Relaxed point defects in Ra3Sb4 (Fdd2)

Each is one defect in a periodic cell, named by the atoms that it adds and removes. Nearby atoms may have rearranged, and its site needn't be the most stable one. Unless it was free, the lattice is the bulk crystal's, which may come from another functional.

Sb in place of one Ra atom (Ra23Sb33, charge -1), loosely relaxed in r2SCAN+rVV10:
56
Lattice="0 0 13.7153 8.4735 -10.2754 6.8576 8.4735 10.2754 6.8576" pbc="T T T"
Sb 1.475 -0.035 3.524
Sb 5.643 -1.675 4.996
Ra 4.229 1.674 5.048
Sb 5.677 5.167 5.158
Sb 7.042 -6.952 6.814
Sb 7.002 0.02 6.875
Ra 4.173 -1.712 8.455
Sb 2.82 1.683 8.496
Ra 4.291 5.109 8.533
Sb 5.632 -5.02 8.638
Ra 8.383 -6.846 10.145
Ra 8.533 6.873 10.128
Sb 9.894 -3.468 10.161
Sb 7.062 3.478 10.166
Ra 8.469 -0.018 10.298
Sb 1.462 -0.078 10.418
Sb 5.699 -1.668 11.88
Ra 12.686 -1.702 11.87
Sb 11.239 1.645 11.874
Ra 4.277 1.713 11.858
Sb 11.212 -5.241 11.982
Sb 5.74 5.248 11.98
Ra 12.715 5.087 12.073
Sb 7.038 -6.815 13.648
Ra 8.426 -3.458 13.578
Ra 8.514 3.438 13.579
Sb 9.869 6.822 13.661
Ra 8.487 -10.252 13.774
Sb 9.943 -0.066 13.767
Sb 6.993 0.063 13.769
Sb 14.823 -1.372 14.885
Sb 2.197 1.545 14.953
Ra 4.077 -1.701 15.206
Ra 12.829 1.692 15.241
Sb 5.731 -5.08 15.53
Sb 11.187 5.068 15.515
Sb 9.992 -3.454 16.974
Sb 6.941 3.433 16.991
Ra 8.512 -6.877 17.085
Ra 8.458 -0.024 17.147
Ra 8.452 6.88 17.131
Sb 15.515 0.058 17.247
Ra 12.73 -1.672 18.691
Sb 11.252 1.635 18.732
Sb 11.281 -5.164 18.87
Ra 12.718 5.122 18.898
Sb 8.522 -9.952 20.024
Ra 8.395 -3.516 20.401
Ra 8.514 3.407 20.42
Sb 9.939 6.727 20.536
Sb 9.945 -0.111 20.596
Ra 12.743 1.692 22.133
Sb 14.13 -1.691 22.157
Ra 12.68 -5.134 22.26
Sb 11.277 4.969 22.382
Sb 15.441 0.08 24.042

Sb in place of one Ra atom (Ra23Sb33, charge -3), relaxed in r2SCAN+rVV10:
56
Lattice="0 0 13.7153 8.4735 -10.2754 6.8576 8.4735 10.2754 6.8576" pbc="T T T"
Sb 1.59 -0.171 3.305
Sb 5.656 -1.659 4.956
Ra 4.285 1.701 4.956
Ra 4.204 -5.084 5.082
Sb 5.76 5.179 5.124
Sb 6.989 -6.667 6.64
Ra 0.065 -0.04 6.753
Sb 6.841 0.069 6.932
Ra 4.135 -1.712 8.376
Sb 2.758 1.653 8.403
Sb 5.724 -4.956 8.514
Ra 4.219 5.016 8.509
Ra 8.673 -6.875 9.846
Ra 8.499 6.791 9.919
Sb 9.995 -3.466 10.088
Sb 7.03 3.415 10.112
Ra 8.512 -0.049 10.2
Sb 1.459 -0.057 10.32
Sb 5.733 -1.685 11.782
Ra 12.781 -1.719 11.795
Sb 11.253 1.639 11.776
Ra 4.227 1.658 11.823
Ra 4.403 -5.24 11.929
Sb 11.289 -5.21 11.949
Sb 5.753 5.175 11.966
Ra 8.472 -3.466 13.494
Ra 8.527 3.392 13.507
Sb 9.815 6.756 13.523
Sb 7.097 -6.804 13.575
Sb 9.982 -0.094 13.684
Sb 7.033 0.045 13.674
Ra 4.195 -1.773 15.136
Ra 12.817 1.745 15.12
Sb 14.003 -1.96 15.238
Sb 2.996 1.589 15.275
Ra 4.321 5.102 15.384
Sb 11.267 5.083 15.38
Sb 5.777 -4.972 15.563
Sb 15.862 0.072 15.843
Sb 9.923 -3.502 16.944
Ra 8.469 -6.908 17.042
Sb 7.1 3.442 16.974
Ra 8.52 6.848 17.04
Ra 8.491 -0.03 17.138
Sb 14.645 1.438 18.284
Ra 12.789 -1.693 18.635
Sb 11.484 1.569 18.652
Sb 11.27 -5.194 18.828
Ra 8.437 -3.348 20.341
Ra 8.533 3.372 20.363
Sb 10.023 6.649 20.381
Sb 9.828 0.014 20.477
Ra 12.858 1.608 22.019
Sb 14.249 -1.774 22.106
Sb 11.344 4.935 22.249
Sb 15.527 0.004 23.985

Sb in place of one Ra atom (Ra23Sb33, charge -5), loosely relaxed in r2SCAN+rVV10:
56
Lattice="0 0 13.7153 8.4735 -10.2754 6.8576 8.4735 10.2754 6.8576" pbc="T T T"
Sb 1.467 -0.123 3.395
Sb 5.644 -1.683 5.013
Ra 4.193 1.711 4.983
Sb 5.949 5.259 5.391
Sb 6.822 -6.961 6.437
Ra 8.464 -10.189 6.889
Sb 6.961 0.034 6.885
Ra 4.211 -1.891 8.406
Sb 2.812 1.555 8.467
Sb 6.223 -5.288 8.735
Ra 4.276 5.049 8.651
Sb 10.038 -2.619 9.509
Sb 8.847 -5.186 10.011
Ra 8.414 6.858 10.076
Sb 1.518 -0.186 10.346
Ra 8.29 0.198 10.319
Sb 7.037 3.532 10.314
Ra 12.645 -1.804 11.831
Sb 5.628 -1.698 11.864
Sb 11.201 1.637 11.939
Ra 4.242 1.692 11.899
Ra 12.589 5.179 12.069
Sb 11.56 -5.272 12.234
Sb 5.702 5.262 12.175
Ra 8.524 -3.619 13.191
Sb 9.644 6.844 13.516
Ra 8.447 -10.228 13.691
Sb 6.945 -6.884 13.671
Ra 8.466 3.396 13.732
Sb 9.931 -0.153 13.77
Sb 6.989 -0.032 13.775
Ra 4.194 -1.822 15.259
Sb 14.121 -1.66 15.309
Sb 2.92 1.507 15.27
Ra 12.767 1.803 15.297
Sb 11.177 5.181 15.328
Sb 5.698 -5.12 15.506
Sb 9.922 -3.523 16.907
Ra 8.419 6.754 16.936
Ra 8.515 -6.915 16.956
Sb 15.475 0.107 17.135
Sb 6.927 3.418 17.081
Ra 8.476 -0.035 17.184
Ra 12.647 -1.705 18.698
Sb 11.247 1.651 18.735
Ra 12.789 5.009 18.754
Sb 11.244 -5.221 18.853
Ra 8.372 -3.582 20.283
Ra 8.554 3.334 20.436
Sb 9.94 6.705 20.383
Sb 9.906 -0.238 20.667
Sb 14.109 -1.684 22.147
Ra 12.697 1.66 22.195
Sb 11.227 5.017 22.312
Ra 12.358 -5.237 22.49
Sb 15.499 -0.016 24.006

Sb in place of one Ra atom (Ra23Sb33, charge -4, atomic moments summing to 0.4 μB), loosely relaxed in r2SCAN+rVV10:
56
Lattice="0 0 13.7153 8.4735 -10.2754 6.8576 8.4735 10.2754 6.8576" pbc="T T T"
Sb 1.47 -0.123 3.393
Sb 5.679 -1.732 5.037
Ra 4.209 1.628 4.956
Sb 5.763 5.216 5.203
Sb 6.843 -6.962 6.469
Ra 8.476 -10.213 6.878
Sb 6.977 0.04 6.878
Ra 4.243 -1.831 8.433
Sb 2.803 1.587 8.449
Ra 4.258 5.075 8.594
Sb 6.173 -5.347 8.745
Sb 10.131 -2.586 9.508
Sb 8.885 -5.099 10.149
Ra 8.426 6.832 10.113
Sb 1.518 -0.162 10.341
Ra 8.31 0.197 10.318
Sb 7.024 3.532 10.254
Ra 12.649 -1.779 11.853
Sb 5.647 -1.682 11.885
Ra 4.225 1.71 11.857
Sb 11.223 1.653 11.944
Sb 5.689 5.236 12.127
Ra 12.622 5.163 12.071
Sb 11.358 -5.429 12.202
Ra 8.464 -3.561 13.311
Sb 9.77 6.846 13.567
Ra 8.455 -10.216 13.676
Sb 6.962 -6.855 13.684
Ra 8.498 3.441 13.686
Sb 9.909 -0.112 13.768
Sb 6.967 0.029 13.785
Ra 4.197 -1.836 15.265
Sb 14.153 -1.698 15.314
Sb 2.938 1.489 15.264
Ra 12.767 1.757 15.318
Sb 11.277 5.177 15.389
Sb 5.659 -5.138 15.521
Sb 9.924 -3.508 16.918
Ra 8.529 -6.911 16.97
Sb 6.924 3.401 17.015
Ra 8.413 6.758 16.958
Sb 15.488 0.083 17.137
Ra 8.472 -0.061 17.189
Ra 12.661 -1.691 18.709
Sb 11.228 1.668 18.726
Sb 11.242 -5.214 18.826
Ra 12.8 5.011 18.793
Ra 8.398 -3.59 20.334
Ra 8.478 3.365 20.384
Sb 9.912 6.711 20.398
Sb 9.913 -0.179 20.651
Sb 14.13 -1.692 22.157
Ra 12.69 1.652 22.185
Sb 11.186 4.995 22.317
Ra 12.364 -5.246 22.417
Sb 15.507 -0.022 24.02
